Relaxed point defects in MgMoO4 (P2/c)

Each is one defect in a periodic cell, named by the atoms that it adds and removes. Nearby atoms may have rearranged, and its site needn't be the most stable one. Unless it was free, the lattice is the bulk crystal's, which may come from another functional.

One interstitial Ga atom (GaMg16Mo16O64, charge +3), loosely relaxed in r2SCAN:
97
Lattice="9.3801 -5.7002 0.0075 -9.3801 -5.7002 -0.0075 0.0024 -5.7002 -9.7688" pbc="T T T"
O 1.326 -14.87 -9.491
O -3.366 -14.846 -9.463
O -3.314 -9.205 -9.468
O 1.271 -9.184 -9.48
O -3.543 -12.056 -9.288
O 1.158 -12.113 -9.276
O 5.82 -12.095 -9.289
O 1.142 -6.409 -9.271
Mg 0.014 -16.133 -8.59
Mo -2.363 -13.161 -8.578
Mg -4.69 -10.381 -8.556
Mo -2.37 -7.478 -8.557
Mo 2.371 -13.179 -8.547
Mg -0.012 -10.43 -8.512
Mg 4.692 -10.366 -8.548
Mo 2.365 -7.463 -8.527
O -5.835 -12.058 -7.823
O -1.139 -12.109 -7.835
O 3.561 -12.098 -7.805
O -1.156 -6.413 -7.827
O -1.269 -14.886 -7.625
O -6.066 -9.207 -7.642
O -1.326 -9.168 -7.612
O 3.368 -9.149 -7.641
O -3.37 -7.937 -7.06
O 1.352 -13.659 -6.983
O 1.353 -7.973 -7.038
O 6.071 -7.926 -7.011
O 1.17 -10.736 -6.854
O 1.11 -5.076 -6.863
O -3.558 -10.692 -6.843
O 5.868 -10.662 -6.839
Mg 0.022 -12.339 -6.189
Mo -7.115 -9.654 -6.18
Mo 7.117 -9.607 -6.164
Mg -0.013 -6.817 -6.151
Mg 4.658 -6.688 -6.166
Mo 2.364 -9.651 -6.109
Mo -2.331 -9.639 -6.102
Mg -4.61 -6.626 -6.148
O -1.142 -10.735 -5.36
O 3.576 -10.726 -5.361
O -5.904 -10.646 -5.362
O -1.163 -5.011 -5.352
O -1.35 -7.968 -5.18
O 3.401 -7.958 -5.175
O -5.938 -7.91 -5.191
O -1.253 -13.625 -5.142
O -3.376 -9.155 -4.591
O 1.356 -9.22 -4.609
O 6.036 -9.061 -4.562
O 1.223 -3.544 -4.557
O 1.143 -6.508 -4.462
O 1.166 -12.283 -4.36
O -3.519 -6.36 -4.407
O 5.723 -6.3 -4.442
Mg -4.73 -10.352 -3.67
Mg -0.002 -10.395 -3.668
Mg 4.729 -10.351 -3.665
Mo -6.716 -7.493 -3.651
Mo -2.385 -7.511 -3.668
Mo 2.386 -7.511 -3.667
Mo 6.715 -7.496 -3.683
Mg 0.002 -5.062 -3.67
Ga -0.001 -2.343 -3.669
O -1.167 -12.282 -2.976
O -1.143 -6.505 -2.874
O 3.52 -6.36 -2.93
O -5.721 -6.299 -2.893
O -6.038 -9.062 -2.772
O -1.228 -3.539 -2.776
O -1.358 -9.22 -2.726
O 3.374 -9.155 -2.744
O -3.4 -7.957 -2.159
O 1.351 -7.968 -2.152
O 1.253 -2.224 -2.193
O 5.935 -7.908 -2.142
O 1.139 -10.734 -1.976
O 1.16 -5.011 -1.983
O 5.803 -5.024 -1.964
O -3.479 -4.945 -1.977
Mo -2.366 -9.65 -1.225
Mo 2.327 -9.639 -1.231
Mg 0.013 -6.812 -1.185
Mg -4.657 -6.686 -1.169
Mg 4.608 -6.626 -1.185
Mo -2.265 -3.953 -1.16
Mo 2.262 -3.908 -1.165
Mg -0.024 -0.939 -1.147
O -1.171 -10.734 -0.48
O -1.11 -5.074 -0.47
O -5.825 -4.993 -0.499
O 3.511 -4.963 -0.488
O -1.354 -2.256 -0.351
O -1.354 -7.969 -0.298
O 3.37 -7.938 -0.274
O 3.311 -2.227 -0.315

One interstitial Ga atom (GaMg16Mo16O64, charge +1, atomic moments summing to 1.9 μB), loosely relaxed in r2SCAN:
97
Lattice="9.3801 -5.7002 0.0075 -9.3801 -5.7002 -0.0075 0.0024 -5.7002 -9.7688" pbc="T T T"
O 1.362 -14.874 -9.457
O -3.363 -14.843 -9.481
O -3.381 -9.157 -9.464
O 1.319 -9.137 -9.464
O -3.542 -12.064 -9.299
O 1.148 -12.088 -9.272
O 1.146 -6.353 -9.259
O 5.833 -12.073 -9.249
Mo -2.353 -13.156 -8.558
Mg -4.716 -10.384 -8.556
Mo 2.338 -7.453 -8.551
Mg 0.001 -16.061 -8.541
Mo 2.356 -13.156 -8.523
Mg 0.001 -10.379 -8.541
Mg 4.719 -10.385 -8.526
Mo -2.335 -7.453 -8.532
O -5.83 -12.073 -7.833
O -1.145 -12.089 -7.809
O 3.546 -12.065 -7.784
O -1.144 -6.353 -7.823
O -1.36 -14.875 -7.625
O 3.382 -9.157 -7.619
O -6.015 -9.142 -7.609
O -1.317 -9.137 -7.618
O 1.329 -13.625 -7.022
O -3.34 -7.935 -7.026
O 1.36 -7.912 -7.008
O 6 -7.926 -7.044
O -3.535 -10.685 -6.877
O 1.148 -10.673 -6.833
O 5.821 -10.688 -6.812
O 1.13 -4.977 -6.844
Mg -0.058 -6.671 -6.156
Mg 4.727 -6.606 -6.176
Mg 0.013 -12.373 -6.123
Mo -7.039 -9.615 -6.104
Mo -2.333 -9.636 -6.095
Mo 2.387 -9.61 -6.138
Mo 7.021 -9.574 -6.101
Mg -4.68 -6.732 -6.133
O -5.844 -10.704 -5.365
O -1.133 -10.72 -5.352
O -1.2 -4.991 -5.358
O 3.532 -10.697 -5.343
O -1.31 -7.95 -5.169
O 8.067 -7.959 -5.224
O -6.024 -7.94 -5.177
O 3.428 -7.897 -5.154
O -3.347 -9.205 -4.588
O -8.062 -9.141 -4.585
O 1.324 -9.09 -4.584
O 5.904 -9.214 -4.517
O 1.001 -6.254 -4.455
O 1.168 -12.071 -4.404
O -3.551 -6.472 -4.437
O 5.815 -6.537 -4.411
Mo 2.035 -7.449 -3.753
Mg -4.69 -10.458 -3.661
Mg 0.049 -10.345 -3.651
Ga 4.69 -7.956 -3.654
Mo -7.057 -7.496 -3.669
Mo -2.322 -7.496 -3.651
Mg -4.689 -4.993 -3.661
Mg -0.048 -4.644 -3.662
Mo 7.345 -7.448 -3.553
O -1.001 -11.954 -2.858
O -5.828 -6.471 -2.883
O 3.564 -6.538 -2.895
O -1.167 -6.371 -2.909
O 3.476 -9.214 -2.788
O -6.034 -9.205 -2.734
O -1.319 -9.141 -2.736
O -1.324 -3.39 -2.728
O 5.952 -7.897 -2.153
O 1.313 -7.958 -2.082
O -3.356 -7.94 -2.142
O 1.311 -2.25 -2.143
O 1.199 -10.691 -1.953
O -3.532 -4.997 -1.97
O 1.133 -5.021 -1.959
O 5.842 -5.003 -1.947
Mo -2.342 -9.615 -1.218
Mo 2.359 -9.574 -1.205
Mg -4.699 -6.732 -1.188
Mg -0.013 -6.673 -1.189
Mo -2.387 -3.91 -1.175
Mo 2.332 -3.934 -1.218
Mg 0.059 -0.971 -1.157
Mg 4.653 -6.606 -1.13
O -1.131 -10.676 -0.469
O -5.821 -4.987 -0.5
O -1.148 -4.973 -0.479
O 3.535 -4.984 -0.437
O -1.328 -7.925 -0.29
O 3.379 -7.925 -0.263
O -1.359 -2.211 -0.305
O 3.341 -2.234 -0.287

One interstitial Ga atom (GaMg16Mo16O64, charge +2, atomic moments summing to 0.9 μB), loosely relaxed in r2SCAN:
97
Lattice="9.3801 -5.7002 0.0075 -9.3801 -5.7002 -0.0075 0.0024 -5.7002 -9.7688" pbc="T T T"
O 1.366 -14.882 -9.465
O -3.362 -14.845 -9.476
O -3.392 -9.16 -9.471
O 1.32 -9.133 -9.455
O -3.537 -12.075 -9.286
O 1.14 -12.088 -9.277
O 5.832 -12.079 -9.253
O 1.148 -6.347 -9.265
Mo -2.342 -13.159 -8.55
Mo 2.335 -7.449 -8.555
Mg 0.002 -16.064 -8.541
Mo 2.344 -13.159 -8.532
Mg -4.706 -10.392 -8.535
Mg 0.001 -10.368 -8.541
Mg 4.708 -10.392 -8.547
Mo -2.332 -7.448 -8.528
O -5.83 -12.079 -7.83
O -1.138 -12.088 -7.805
O 3.541 -12.076 -7.797
O -1.145 -6.347 -7.817
O -1.364 -14.882 -7.617
O 3.394 -9.161 -7.611
O -6.016 -9.145 -7.613
O -1.318 -9.133 -7.626
O 1.326 -13.625 -7.033
O -3.34 -7.94 -7.031
O 1.368 -7.91 -7.002
O 6.021 -7.928 -7.006
O -3.528 -10.695 -6.864
O 1.159 -10.664 -6.832
O 5.809 -10.715 -6.828
O 1.132 -4.978 -6.839
Mg -0.047 -6.671 -6.157
Mg 4.722 -6.605 -6.176
Mg 0.041 -12.353 -6.127
Mo -7.033 -9.616 -6.103
Mo -2.326 -9.632 -6.099
Mo 2.396 -9.602 -6.143
Mo 6.99 -9.605 -6.126
Mg -4.693 -6.76 -6.136
O -5.837 -10.705 -5.361
O -1.124 -10.716 -5.356
O -1.207 -4.963 -5.351
O 3.527 -10.692 -5.34
O -1.287 -13.632 -5.196
O -6.031 -7.943 -5.175
O -1.301 -7.945 -5.17
O 3.429 -7.893 -5.137
O -3.339 -9.202 -4.593
O -8.063 -9.14 -4.587
O 1.332 -9.069 -4.567
O 5.905 -9.215 -4.528
O 1.167 -12.061 -4.398
O -3.549 -6.477 -4.446
O 5.837 -6.541 -4.387
O 1.023 -6.261 -4.447
Mg -4.691 -10.415 -3.661
Mg 0.041 -10.34 -3.658
Ga 4.689 -7.985 -3.654
Mo -7.064 -7.493 -3.665
Mo -2.316 -7.494 -3.655
Mo 2.042 -7.455 -3.719
Mg -4.689 -5.014 -3.661
Mg -0.041 -4.64 -3.654
Mo 7.339 -7.455 -3.588
O -1.023 -11.963 -2.866
O -5.83 -6.477 -2.875
O 3.545 -6.542 -2.919
O -1.166 -6.361 -2.916
O 3.476 -9.215 -2.778
O -6.043 -9.202 -2.728
O -1.317 -9.14 -2.733
O -1.332 -3.369 -2.746
O 5.951 -7.893 -2.171
O -3.348 -7.943 -2.144
O 1.288 -7.931 -2.116
O 1.301 -2.245 -2.143
O 1.205 -10.663 -1.96
O -3.526 -4.991 -1.973
O 1.124 -5.016 -1.956
O 5.835 -5.004 -1.951
Mo -2.348 -9.616 -1.218
Mo 2.389 -9.604 -1.181
Mg -4.687 -6.759 -1.184
Mg -0.04 -6.654 -1.186
Mo -2.396 -3.901 -1.17
Mo 2.326 -3.93 -1.213
Mg 0.047 -0.971 -1.156
Mg 4.657 -6.606 -1.131
O -1.133 -10.678 -0.474
O -5.81 -5.013 -0.484
O -1.16 -4.965 -0.48
O 3.527 -4.995 -0.449
O -1.326 -7.925 -0.279
O 3.359 -7.928 -0.299
O -1.368 -2.21 -0.31
O 3.34 -2.239 -0.282
